Relaxed point defects in Ca3BaO8 (P2/c)

Each is one defect in a periodic cell, named by the atoms that it adds and removes. Nearby atoms may have rearranged, and its site needn't be the most stable one. Unless it was free, the lattice is the bulk crystal's, which may come from another functional.

One interstitial Ba atom (Ba9Ca24O64, charge +2), loosely relaxed in r2SCAN:
97
Lattice="0.2167 7.4382 -7.26 0.2167 -7.4382 -7.26 -12.1328 0 0.004" pbc="T T T"
O -8.43 -1.27 -13.166
Ca -11.748 1.466 -12.718
Ba -7.192 1.818 -12.426
O -2.94 -1.273 -12.279
O -9.556 1.726 -11.989
O -1.91 2.007 -11.978
O -11.32 -0.562 -11.219
O -5.247 0.238 -11.128
O -11.342 3.364 -11.137
Ca -2.578 -3.306 -10.974
O -5.003 -3.688 -10.88
Ca -9.06 -0.464 -10.882
O -6.663 -0.123 -10.813
O -0.196 -3.347 -10.617
Ca -2.347 0.175 -10.503
O -0.06 0.402 -10.504
Ca -9.158 3.66 -10.516
O -2.034 -5.097 -9.502
O -8.515 -2.314 -9.449
O -8.521 1.547 -9.444
O -2.13 2.226 -9.318
Ca -11.816 -5.156 -9.134
Ba -5.894 -1.891 -9.068
O -1.863 -1.737 -9.145
Ba -5.811 1.847 -9.062
O -3.305 -1.987 -8.981
Ca -11.772 -1.444 -9.048
Ca 0.234 2.286 -9.049
O -9.451 -5.213 -8.866
O -9.472 -1.393 -8.76
O -3.058 -5.896 -8.74
O -3.154 1.351 -8.658
O -9.547 2.345 -8.683
O -3.064 5.122 -8.735
Ca -2.418 -3.785 -7.665
O -11.321 -3.22 -7.651
O -11.386 4.094 -7.564
O -11.382 0.419 -7.549
O -4.918 7.314 -7.374
O -5.012 -3.627 -7.306
Ca -9.101 -3.299 -7.347
O -6.635 -0.013 -7.274
O -5.139 -0.003 -7.271
Ca -9.015 0.453 -7.305
O -6.58 3.747 -7.313
O -5.086 3.718 -7.254
Ca -2.523 6.974 -7.302
Ca -2.695 3.274 -7.218
Ca -9.004 4.137 -7.21
O -6.329 -7.191 -7.052
O -6.47 -3.94 -7.088
Ca -2.698 -0.412 -7.123
O -0.234 -4.077 -7.045
O -0.26 6.875 -6.962
O -0.328 -0.425 -6.939
O -0.358 3.294 -6.938
O -2.025 -5.714 -6.194
O -9.671 -5.432 -6.206
Ba -4.386 -5.621 -5.766
O -2.246 -2.387 -5.788
O -8.582 -1.483 -5.848
O -8.549 2.28 -5.803
O -2.181 1.429 -5.735
O -2.233 5.206 -5.73
Ca -11.963 -2.298 -5.46
Ba -5.901 -1.852 -5.467
Ca -11.966 1.436 -5.46
Ba -5.892 1.867 -5.467
Ca -11.966 5.101 -5.457
Ba -5.902 5.593 -5.467
O -9.616 1.43 -5.189
O -9.565 5.206 -5.193
O -9.547 -2.386 -5.135
O -3.217 -1.489 -5.078
O -3.25 2.279 -5.123
O -11.469 -0.424 -3.983
O -11.439 3.293 -3.982
O -5.337 -3.941 -3.845
Ca -9.102 -0.412 -3.802
O -6.659 -0.002 -3.658
O -5.163 -0.012 -3.657
Ca -9.105 3.279 -3.706
O -6.714 3.717 -3.678
O -6.793 -3.622 -3.621
Ca -2.693 -3.302 -3.578
Ca -2.784 0.453 -3.621
O -0.417 0.417 -3.374
O -0.474 -3.219 -3.273
O -8.642 1.354 -2.267
O -2.326 -1.394 -2.165
O -8.489 -1.97 -1.93
Ba -5.903 -1.888 -1.86
Ca -0.024 -1.444 -1.874
Ba -5.973 1.849 -1.864
O -9.936 -1.744 -1.787
Ca -9.448 0.17 -0.426
O -11.737 0.401 -0.418

One interstitial Ba atom (Ba9Ca24O64, charge +1, atomic moments summing to 0.9 μB), loosely relaxed in r2SCAN:
97
Lattice="0.2167 7.4382 -7.26 0.2167 -7.4382 -7.26 -12.1328 0 0.004" pbc="T T T"
O -8.471 -1.291 -13.137
Ca -11.735 1.471 -12.728
Ba -7.179 1.891 -12.394
O -2.964 -1.262 -12.28
O -9.557 1.722 -11.986
O -1.851 1.981 -12.015
O -11.322 -0.566 -11.22
O -5.258 0.186 -11.112
O -11.34 3.365 -11.147
O -4.706 3.48 -11.08
Ca -2.595 -3.299 -10.975
O -5.008 -3.697 -10.892
Ca -9.059 -0.457 -10.878
O -6.687 -0.138 -10.827
O -0.202 -3.349 -10.615
Ca -2.325 0.196 -10.51
O -0.039 0.407 -10.489
Ca -9.154 3.714 -10.503
O -2.037 -5.089 -9.508
O -8.519 -2.319 -9.441
O -8.539 1.514 -9.424
O -2.079 2.205 -9.292
O -1.868 -1.724 -9.168
Ca -11.816 -5.159 -9.128
Ba -5.897 -1.886 -9.06
Ba -5.805 1.892 -9.139
O -3.299 -2.007 -8.972
Ca -11.775 -1.441 -9.042
Ca 0.264 2.297 -9.048
O -9.46 -5.206 -8.859
O -3.066 -5.896 -8.761
O -9.48 -1.4 -8.756
O -3.147 1.357 -8.669
O -9.528 2.359 -8.669
O -3.034 5.12 -8.707
Ca -2.437 -3.8 -7.653
O -11.323 -3.219 -7.652
O -11.387 4.104 -7.556
O -11.371 0.423 -7.542
O -5.023 -3.682 -7.329
Ca -9.097 -3.295 -7.328
O -6.624 -0.025 -7.274
O -5.13 0.003 -7.297
Ca -8.993 0.447 -7.304
O -6.586 3.722 -7.317
Ca -2.543 6.973 -7.313
Ca -2.692 3.272 -7.227
O -5.091 3.704 -7.246
Ca -9.005 4.141 -7.192
O -0.24 -4.076 -7.053
O -6.501 -3.924 -7.149
Ca -2.708 -0.404 -7.136
O -6.317 -7.13 -6.995
O -0.273 6.872 -6.966
O -0.328 -0.417 -6.943
O -0.353 3.295 -6.929
O -2.013 -5.734 -6.233
O -9.66 -5.432 -6.203
O -2.241 -2.374 -5.81
O -8.575 -1.481 -5.847
O -8.544 2.276 -5.791
Ba -4.383 -5.651 -5.722
O -2.175 1.439 -5.741
O -2.244 5.219 -5.72
Ca 0.149 -2.293 -5.459
Ca -11.96 1.433 -5.456
Ba -5.891 1.838 -5.496
Ca 0.157 5.102 -5.457
Ba -5.931 5.595 -5.502
Ba -5.869 -1.943 -5.435
O -9.611 -2.322 -5.154
O -9.614 1.426 -5.181
O -9.59 5.175 -5.163
O -3.179 -1.45 -5.094
O -3.247 2.283 -5.125
O -11.474 -0.414 -3.978
O -11.445 3.287 -3.978
Ca -9.077 -0.418 -3.799
O -7.154 -3.546 -3.658
O -6.652 -0.02 -3.675
O -5.157 -0.017 -3.663
Ca -9.107 3.276 -3.694
O -6.717 3.702 -3.69
Ca -2.717 -3.324 -3.583
Ca -2.786 0.448 -3.628
O -0.423 0.428 -3.368
O -0.467 -3.216 -3.271
O -8.66 1.365 -2.275
O -2.332 -1.383 -2.166
Ba -5.89 -2.012 -1.965
Ca -0.032 -1.433 -1.872
Ba -6.001 1.81 -1.856
O -9.948 -1.774 -1.805
O -8.48 -1.749 -1.717
Ca -9.418 0.157 -0.427
O -11.727 0.395 -0.402
O -5.186 -0.173 -0.169

One interstitial Ca atom (Ba8Ca25O64, charge +1, atomic moments summing to 0.9 μB), loosely relaxed in r2SCAN:
97
Lattice="0.2167 7.4382 -7.26 0.2167 -7.4382 -7.26 -12.1328 0 0.004" pbc="T T T"
Ba -5.749 -1.765 -12.792
O -9.402 1.121 -12.704
Ca 0.337 1.446 -12.713
O -2.026 1.045 -12.629
Ca -7.288 1.749 -12.518
O -3.007 -1.498 -12.213
O -11.373 -0.534 -11.198
O -11.356 3.336 -11.168
O -6.259 3.369 -11.208
Ca -9.063 -0.517 -10.96
O -6.676 0.078 -10.961
O -5.175 0.136 -11.017
Ca -2.624 -3.388 -10.904
O -4.821 3.641 -10.912
O -5.064 -3.723 -10.848
O -0.217 -3.366 -10.582
Ca -9.173 3.661 -10.624
Ca -2.419 0.079 -10.529
O -0.128 0.418 -10.475
O -8.554 1.56 -9.629
O -8.533 -2.312 -9.456
O -2.061 -5.105 -9.381
O -2.148 2.181 -9.42
O -8.243 5.366 -9.278
Ca -11.817 -5.16 -9.102
Ba -5.923 -1.839 -9.145
O -1.894 -1.788 -9.104
Ba -5.81 1.839 -9.083
Ba -5.629 5.545 -9.088
Ba -5.886 -5.665 -8.978
Ca -11.799 -1.454 -9.035
Ca 0.215 2.274 -9.044
O -3.338 -2.009 -8.902
O -9.49 -1.381 -8.781
O -9.541 2.317 -8.773
O -9.447 -5.204 -8.72
O -3.144 1.339 -8.678
O -3.006 5.062 -8.713
O -3.046 -5.877 -8.534
O -11.461 -7.015 -7.655
O -11.308 -3.26 -7.648
O -11.38 0.423 -7.554
O -11.418 4.076 -7.566
Ca -2.44 -3.764 -7.543
O -4.79 7.262 -7.368
O -5.209 -3.617 -7.299
Ca -9.054 -3.266 -7.3
O -6.664 -0.013 -7.274
O -5.17 -0.023 -7.261
Ca -9.03 0.451 -7.333
O -6.598 3.718 -7.318
Ca -2.716 3.24 -7.215
O -5.105 3.694 -7.22
Ca -9.048 4.069 -7.232
Ca -2.56 6.899 -7.208
Ca -2.722 -0.386 -7.115
O -0.231 -4.076 -6.996
O -6.657 -3.947 -7.002
O -6.902 -7.043 -6.899
O -0.324 -0.422 -6.939
O -0.377 3.261 -6.937
O -0.235 6.914 -6.948
O -2.203 -2.231 -5.75
O -8.574 -1.401 -5.835
O -8.569 2.242 -5.818
O -8.698 5.933 -5.849
Ba -4.602 -5.62 -5.713
O -2.188 1.423 -5.704
O -2.234 5.08 -5.689
O -9.527 -4.819 -5.491
O -2.168 -4.896 -5.41
Ca 0.16 -2.3 -5.45
Ba -5.922 -1.869 -5.437
Ca 0.143 1.412 -5.441
Ba -5.926 1.864 -5.422
Ca 0.125 5.073 -5.439
O -9.655 1.427 -5.196
O -9.682 5.041 -5.152
O -9.614 -2.216 -5.134
O -3.254 -1.419 -5.055
O -3.284 2.227 -5.086
O -11.478 3.252 -3.952
O -11.513 -0.422 -3.947
Ca -9.128 -0.377 -3.764
Ca -9.134 3.245 -3.677
Ca -2.708 -3.295 -3.602
O -6.691 -0.022 -3.621
O -5.197 0.01 -3.61
O -6.774 3.69 -3.65
Ca -2.819 0.451 -3.534
O -0.454 0.422 -3.327
O -0.468 -3.268 -3.24
O -8.758 1.347 -2.255
O -2.316 -1.402 -2.131
O -9.888 -1.768 -1.785
Ca -0.01 -1.44 -1.843
Ca -9.343 0.126 -0.306

One interstitial O atom (Ba8Ca24O65, charge -2), relaxed in r2SCAN:
97
Lattice="0.2167 7.4382 -7.26 0.2167 -7.4382 -7.26 -12.1328 0 0.004" pbc="T T T"
O -6.953 0.37 -14.011
O -8.529 -1.482 -12.982
O -1.875 1.459 -12.956
Ba -5.675 -1.665 -12.863
Ca -11.725 1.449 -12.681
O -9.429 1.477 -12.399
O -2.948 -1.457 -12.249
O -11.26 -0.406 -11.187
O -11.246 3.32 -11.206
Ca -8.88 -0.394 -10.957
O -6.475 -3.699 -10.9
O -6.428 0.036 -10.857
Ca -8.884 3.335 -10.94
O -4.878 3.708 -10.883
O -4.982 -3.763 -10.8
Ca -2.583 -3.279 -10.822
O -4.93 -0.006 -10.834
Ca -2.522 0.429 -10.83
O -0.181 -3.251 -10.551
O -0.166 0.47 -10.545
O -2.008 -5.059 -9.403
O -8.427 -2.215 -9.41
O -8.419 1.487 -9.445
O -2.015 -1.405 -9.321
O -1.998 2.275 -9.349
Ca 0.271 -5.082 -9.086
Ba -5.759 -1.888 -9.1
Ca -11.82 -1.392 -9.07
Ba -5.742 1.88 -9.072
Ca -11.801 2.334 -9.06
O -9.544 -5.038 -8.803
O -9.495 -1.372 -8.778
O -9.471 2.336 -8.787
O -3.084 -2.242 -8.683
O -3.069 1.453 -8.695
O -2.895 5.077 -8.7
O -7.317 6.768 -7.761
O -11.51 -6.936 -7.619
O -11.369 -3.24 -7.568
O -11.338 0.46 -7.573
O -11.341 4.167 -7.584
Ca -9.217 -6.969 -7.361
O -6.545 -3.697 -7.259
O -5.046 -3.693 -7.252
Ca -8.992 -3.245 -7.298
O -6.551 0.013 -7.273
Ca -8.965 0.485 -7.311
O -6.514 3.705 -7.3
Ca -8.904 4.291 -7.345
Ca -2.655 -4.159 -7.226
Ca -2.645 -0.41 -7.198
O -5.055 0.031 -7.232
Ca -2.621 3.292 -7.19
O -5.02 3.727 -7.214
Ca -2.604 7.009 -7.177
O -0.283 -4.104 -6.926
O -0.269 -0.389 -6.942
O -0.256 3.305 -6.934
O -0.246 6.973 -6.894
O -8.678 -5.006 -5.768
O -8.524 -1.398 -5.819
O -8.539 2.328 -5.837
O -2.132 -2.274 -5.733
O -2.121 1.437 -5.729
O -2.155 5.11 -5.677
Ba -5.767 -5.581 -5.453
Ca -11.935 -2.257 -5.439
Ba -5.855 -1.842 -5.442
Ca -11.918 1.452 -5.436
Ba -5.874 1.934 -5.408
Ca -11.96 5.131 -5.42
O -9.616 -2.201 -5.175
O -9.579 1.466 -5.176
O -3.185 -1.425 -5.078
O -3.187 2.273 -5.082
O -3.138 -5.134 -5.048
O -9.721 5.085 -5.007
O -11.469 -0.389 -3.963
O -11.506 3.294 -3.932
O -6.593 -3.7 -3.653
Ca -9.073 -0.409 -3.66
O -6.645 0.014 -3.692
O -5.15 0.051 -3.654
Ca -9.083 3.318 -3.669
Ca -2.721 -3.287 -3.588
Ca -2.764 0.483 -3.56
O -0.388 -3.264 -3.318
O -0.396 0.464 -3.325
O -8.628 -2.282 -2.266
O -2.241 -1.386 -2.16
O -8.78 1.476 -2.2
Ba -5.754 -1.829 -1.807
Ca 0.053 -1.401 -1.834
O -9.821 -1.567 -1.715
Ba -6.069 1.639 -1.616
O -3.25 1.498 -1.465
O -4.891 -0.036 -0.037

One interstitial O atom (Ba8Ca24O65, charge -4, atomic moments summing to 1.8 μB), relaxed in r2SCAN:
97
Lattice="0.2167 7.4382 -7.26 0.2167 -7.4382 -7.26 -12.1328 0 0.004" pbc="T T T"
O -4.87 0.008 -14.503
O -8.39 -1.416 -13.042
O -1.915 1.412 -13.015
Ca -11.598 1.602 -12.852
Ba -5.629 1.836 -12.652
O -3.025 -1.445 -12.305
O -9.334 1.365 -12.154
O -11.29 -0.396 -11.252
O -11.281 3.359 -11.193
O -4.968 -3.709 -10.86
O -6.462 -3.642 -10.875
Ca -8.888 -0.46 -10.884
O -6.457 -0.013 -10.895
Ca -2.528 0.448 -10.863
Ca -8.888 3.294 -10.884
O -4.948 3.714 -10.853
Ca -2.583 -3.306 -10.814
O -4.959 -0.055 -10.845
O -0.211 -3.271 -10.563
O -0.187 0.485 -10.608
O -8.52 -2.331 -9.405
O -2.082 -1.41 -9.382
O -8.46 1.464 -9.399
O -2.02 2.34 -9.416
O -2.016 -5.152 -9.325
O -9.141 -5.473 -9.088
Ca 0.231 -1.328 -9.127
Ca -11.859 2.326 -9.107
Ba -5.815 -1.789 -8.982
Ba -5.803 5.483 -9.007
Ca -11.743 -5.1 -8.914
Ba -5.78 1.837 -8.93
O -9.582 -1.444 -8.819
O -9.557 2.305 -8.816
O -3.113 -2.277 -8.725
O -3.024 1.447 -8.745
O -3.072 5.175 -8.712
O -11.678 -2.985 -7.617
O -11.425 0.493 -7.617
O -11.386 4.115 -7.586
O -11.617 -7.212 -7.44
O -6.577 -3.789 -7.272
Ca -9.184 -3.41 -7.282
O -6.918 -0.034 -7.268
Ca -9.071 0.425 -7.321
O -6.918 3.697 -7.29
Ca -9.057 4.188 -7.322
Ca -9.132 -6.878 -7.208
O -10.419 -5.137 -7.162
Ca -2.733 -4.143 -7.222
O -5.079 -3.751 -7.239
Ca -2.665 -0.431 -7.187
O -4.796 0.039 -7.214
Ca -2.662 3.262 -7.193
O -4.796 3.732 -7.205
Ca -2.728 6.971 -7.198
O -0.521 -3.897 -6.975
O -0.516 6.687 -6.959
O -0.346 -0.308 -6.927
O -0.308 3.292 -6.921
O -8.649 -1.513 -5.794
O -8.675 2.267 -5.829
O -2.208 -2.3 -5.722
O -2.164 1.435 -5.675
O -2.217 5.084 -5.659
O -8.402 -5.329 -5.482
Ca 0.115 -2.244 -5.451
Ba -5.886 -1.783 -5.519
Ba -5.927 1.851 -5.53
Ba -5.905 5.499 -5.506
Ca 0.137 1.46 -5.406
Ca 0.142 5.139 -5.416
O -9.737 1.401 -5.22
O -3.178 -5.173 -5.09
O -9.699 -2.376 -5.142
O -9.657 5.159 -5.142
O -3.222 -1.437 -5.027
O -3.223 2.255 -4.999
O -11.548 -0.432 -3.958
O -11.484 3.303 -3.891
O -6.659 -3.701 -3.657
Ca -9.2 -0.448 -3.737
Ca -9.102 3.28 -3.743
Ca -2.81 -3.27 -3.585
O -6.551 -0.075 -3.649
O -5.06 -0.093 -3.606
Ca -2.775 0.435 -3.557
O -0.448 -3.251 -3.311
O -0.396 0.468 -3.265
O -8.323 1.382 -2.769
O -8.739 -2.212 -2.206
O -2.282 -1.404 -2.16
Ba -5.987 1.823 -1.863
Ca 0.02 -1.431 -1.806
O -9.77 -1.342 -1.54
O -3.308 1.441 -1.436
O -6.805 0.006 -0.014

One interstitial O atom (Ba8Ca24O65, charge -1, atomic moments summing to 0.9 μB), loosely relaxed in r2SCAN:
97
Lattice="0.2167 7.4382 -7.26 0.2167 -7.4382 -7.26 -12.1328 0 0.004" pbc="T T T"
O -6.711 0.248 -14.181
O -8.495 -1.464 -12.994
O -1.899 1.454 -12.963
Ca -11.738 1.456 -12.671
O -9.418 1.469 -12.404
O -9.482 -2.308 -12.263
O -2.974 -1.447 -12.28
O -11.264 -0.394 -11.182
O -11.245 3.32 -11.201
O -6.468 -3.694 -10.902
Ca -8.892 -0.398 -10.924
O -6.443 0.027 -10.901
O -4.945 -0.013 -10.87
Ca -8.885 3.322 -10.944
O -4.89 3.698 -10.896
O -4.973 -3.729 -10.835
Ca -2.558 -3.269 -10.821
Ca -2.526 0.439 -10.825
O -0.182 -3.25 -10.549
O -0.176 0.475 -10.542
O -2.022 -5.078 -9.386
O -8.424 -2.223 -9.398
O -8.423 1.485 -9.441
O -2.025 -1.401 -9.33
O -2.012 2.299 -9.346
Ca -11.86 -5.091 -9.075
Ba -5.759 -1.856 -9.08
Ca -11.825 -1.39 -9.062
Ba -5.746 1.854 -9.076
Ca -11.81 2.334 -9.051
O -9.538 -5.06 -8.788
O -9.496 -1.382 -8.77
O -9.477 2.331 -8.785
O -3.055 -5.94 -8.718
O -3.085 -2.244 -8.685
O -3.074 1.461 -8.697
O -2.961 5.125 -8.685
O -7.372 6.677 -7.786
O -11.468 -6.954 -7.595
O -11.365 -3.251 -7.564
O -11.343 0.463 -7.566
O -11.343 4.177 -7.57
Ca -9.186 -6.936 -7.321
O -6.553 -3.71 -7.272
O -5.055 -3.698 -7.259
Ca -8.992 -3.248 -7.294
O -6.555 0.014 -7.276
Ca -8.976 0.482 -7.3
O -6.516 3.694 -7.315
Ca -8.927 4.267 -7.34
O -4.758 -7.398 -7.237
Ca -2.646 -4.141 -7.213
Ca -2.639 -0.406 -7.197
O -5.057 0.033 -7.234
Ca -2.619 3.295 -7.191
O -5.022 3.732 -7.234
Ca -2.614 7.029 -7.173
O -0.283 -4.11 -6.924
O -0.271 -0.39 -6.935
O -0.261 3.316 -6.927
O -0.276 7 -6.901
O -8.596 -5.098 -5.788
O -8.528 -1.407 -5.808
O -8.543 2.334 -5.822
O -2.133 -2.269 -5.725
O -2.129 1.445 -5.722
O -2.153 5.139 -5.691
Ba -5.857 -1.833 -5.464
Ba -5.894 5.66 -5.532
Ba -5.794 -5.554 -5.44
Ca -11.932 -2.257 -5.438
Ca -11.922 1.457 -5.432
Ba -5.874 1.906 -5.439
Ca -11.955 5.147 -5.416
O -9.605 -2.238 -5.174
O -9.579 1.467 -5.16
O -3.188 -1.423 -5.07
O -3.189 2.289 -5.076
O -3.154 -5.13 -5.049
O -11.466 -0.389 -3.958
O -11.5 3.303 -3.925
O -6.605 -3.693 -3.653
Ca -9.08 -0.412 -3.655
O -6.642 0.014 -3.681
Ca -9.104 3.322 -3.662
Ca -2.712 -3.28 -3.583
O -5.146 0.043 -3.643
Ca -2.746 0.478 -3.572
O -0.384 -3.264 -3.31
O -0.39 0.461 -3.316
O -8.649 -2.295 -2.26
O -8.73 1.487 -2.166
O -2.249 -1.38 -2.131
Ba -5.795 -1.861 -1.852
Ca -12.073 -1.401 -1.824
O -9.807 -1.544 -1.685
Ba -6.02 1.759 -1.735

One interstitial O atom (Ba8Ca24O65, charge -3, atomic moments summing to 0.9 μB), loosely relaxed in r2SCAN:
97
Lattice="0.2167 7.4382 -7.26 0.2167 -7.4382 -7.26 -12.1328 0 0.004" pbc="T T T"
O -4.869 0.012 -14.504
O -8.383 -1.419 -13.041
O -1.923 1.419 -13.011
Ca -11.6 1.599 -12.848
Ba -5.628 1.814 -12.653
O -3.03 -1.441 -12.297
O -9.321 1.374 -12.143
O -11.289 -0.391 -11.25
O -11.265 3.368 -11.192
O -6.461 -3.656 -10.893
Ca -8.891 -0.464 -10.889
O -6.456 -0.005 -10.868
Ca -2.525 0.446 -10.864
Ca -8.896 3.293 -10.878
O -4.945 3.722 -10.857
O -4.966 -3.695 -10.847
Ca -2.567 -3.298 -10.81
O -4.958 -0.052 -10.818
O -0.209 -3.27 -10.556
O -0.189 0.484 -10.604
O -8.524 -2.333 -9.403
O -2.097 -1.405 -9.359
O -8.413 1.441 -9.358
O -2.061 2.311 -9.376
O -2.03 -5.139 -9.324
O -9.137 -5.476 -9.09
Ca 0.234 -1.333 -9.124
Ca 0.269 2.311 -9.106
Ba -5.846 -1.868 -9.049
Ba -5.762 1.923 -8.988
Ba -5.808 5.511 -9.003
Ca -11.756 -5.107 -8.911
O -9.555 -1.423 -8.797
O -9.541 2.263 -8.805
O -3.157 -2.243 -8.709
O -3.075 1.423 -8.718
O -3.076 5.181 -8.725
O -11.661 -2.984 -7.612
O -11.413 0.473 -7.605
O -11.379 4.102 -7.593
O -11.628 -7.22 -7.437
O -6.579 -3.8 -7.27
Ca -9.185 -3.434 -7.286
O -6.593 0 -7.256
Ca -9.052 0.415 -7.307
O -6.911 3.689 -7.291
Ca -9.053 4.184 -7.321
Ca -9.144 -6.889 -7.205
O -10.426 -5.149 -7.162
Ca -2.724 -4.142 -7.221
O -5.08 -3.751 -7.238
Ca -2.695 -0.417 -7.2
O -5.096 0 -7.215
Ca -2.652 3.287 -7.188
O -4.793 3.734 -7.201
Ca -2.719 6.977 -7.2
O -0.518 -3.883 -6.975
O -0.52 6.67 -6.965
O -0.374 -0.302 -6.94
O -0.305 3.287 -6.928
O -8.591 -1.471 -5.819
O -8.636 2.227 -5.838
O -2.218 -2.266 -5.737
O -2.198 1.415 -5.701
O -2.221 5.091 -5.652
O -8.398 -5.315 -5.482
Ca 0.126 -2.234 -5.458
Ba -5.916 1.931 -5.466
Ba -5.91 5.523 -5.507
Ba -5.926 -1.874 -5.447
Ca 0.127 1.459 -5.413
Ca 0.149 5.137 -5.417
O -9.649 -2.332 -5.182
O -9.729 1.394 -5.237
O -3.179 -5.161 -5.081
O -3.272 -1.423 -5.076
O -9.646 5.148 -5.146
O -3.225 2.26 -5.002
O -11.548 -0.43 -3.965
O -11.493 3.299 -3.892
Ca -9.121 3.272 -3.752
Ca -9.201 -0.44 -3.728
O -6.553 -0.064 -3.68
O -6.656 -3.714 -3.64
Ca -2.795 -3.263 -3.59
O -5.063 -0.09 -3.632
Ca -2.773 0.44 -3.555
O -0.455 -3.269 -3.318
O -0.4 0.464 -3.273
O -8.317 1.393 -2.777
O -8.733 -2.222 -2.213
O -2.289 -1.403 -2.181
Ba -5.98 1.811 -1.861
Ca 0.022 -1.44 -1.81
O -9.76 -1.35 -1.542
O -3.314 1.443 -1.436
O -6.804 0.014 -0.016

One interstitial O atom (Ba8Ca24O65, charge -5, atomic moments summing to 0.9 μB), loosely relaxed in r2SCAN:
97
Lattice="0.2167 7.4382 -7.26 0.2167 -7.4382 -7.26 -12.1328 0 0.004" pbc="T T T"
O -4.871 0.013 -14.502
O -8.392 -1.414 -13.044
O -1.915 1.402 -13.02
Ca -11.597 1.602 -12.858
Ba -5.635 1.852 -12.654
O -3.027 -1.449 -12.308
O -9.349 1.351 -12.156
O -11.291 -0.406 -11.261
O -11.3 3.342 -11.196
Ca -8.885 -0.464 -10.877
O -4.955 -0.055 -10.866
O -6.453 -0.01 -10.914
Ca -2.527 0.453 -10.857
Ca -8.879 3.294 -10.887
O -6.46 -3.604 -10.829
Ca -2.595 -3.307 -10.815
O -4.949 3.687 -10.835
O -0.214 -3.274 -10.566
O -0.184 0.484 -10.622
O -1.983 2.366 -9.479
O -8.527 -2.345 -9.423
O -2.082 -1.42 -9.397
O -8.485 1.478 -9.418
O -2.011 -5.157 -9.321
O -9.142 -5.476 -9.094
Ca 0.221 -1.323 -9.13
Ca 0.272 2.338 -9.116
Ba -5.802 5.464 -9.009
Ca -11.734 -5.09 -8.91
Ba -5.819 -1.711 -8.917
O -9.619 -1.485 -8.856
Ba -5.784 1.757 -8.865
O -2.977 1.472 -8.769
O -9.564 2.341 -8.833
O -3.101 -2.291 -8.728
O -3.069 5.168 -8.704
O -11.714 -2.993 -7.622
O -11.445 0.518 -7.637
O -11.394 4.127 -7.582
O -11.609 -7.204 -7.444
O -6.576 -3.786 -7.272
Ca -9.174 -3.37 -7.281
O -7.101 -0.167 -7.302
Ca -9.107 0.431 -7.338
O -6.923 3.692 -7.291
Ca -9.057 4.189 -7.323
Ca -9.124 -6.869 -7.209
O -10.403 -5.116 -7.161
Ca -2.741 -4.147 -7.224
O -5.077 -3.748 -7.239
Ca -2.612 -0.436 -7.17
O -4.592 0.2 -7.175
Ca -2.682 3.213 -7.191
O -4.799 3.745 -7.203
Ca -2.736 6.961 -7.198
O -0.532 -3.921 -6.965
O -0.512 6.705 -6.953
O -0.305 -0.321 -6.907
O -0.316 3.299 -6.919
O -8.699 -1.543 -5.78
O -8.684 2.284 -5.828
O -2.209 -2.336 -5.705
O -2.218 5.081 -5.666
Ba -5.882 -1.687 -5.594
O -2.124 1.469 -5.624
Ba -5.923 1.778 -5.591
O -8.401 -5.359 -5.466
Ba -5.913 5.484 -5.506
Ca 0.111 -2.255 -5.445
Ca 0.154 1.461 -5.404
Ca 0.138 5.136 -5.416
O -9.733 1.413 -5.205
O -3.189 -5.187 -5.105
O -9.739 -2.416 -5.095
O -9.661 5.162 -5.145
O -3.195 -1.446 -5.004
O -3.219 2.264 -4.981
O -11.549 -0.429 -3.949
O -11.477 3.308 -3.888
O -6.655 -3.665 -3.696
Ca -9.198 -0.459 -3.749
Ca -9.085 3.278 -3.746
Ca -2.818 -3.273 -3.581
O -6.545 -0.077 -3.63
O -5.055 -0.095 -3.586
Ca -2.774 0.434 -3.559
O -5.188 3.691 -3.63
O -0.437 -3.232 -3.309
O -0.39 0.476 -3.251
O -8.323 1.369 -2.767
O -8.735 -2.203 -2.198
O -2.281 -1.402 -2.147
Ba -5.986 1.834 -1.864
Ca 0.02 -1.426 -1.804
O -9.773 -1.337 -1.536
O -3.308 1.438 -1.435
O -6.805 0.006 -0.016
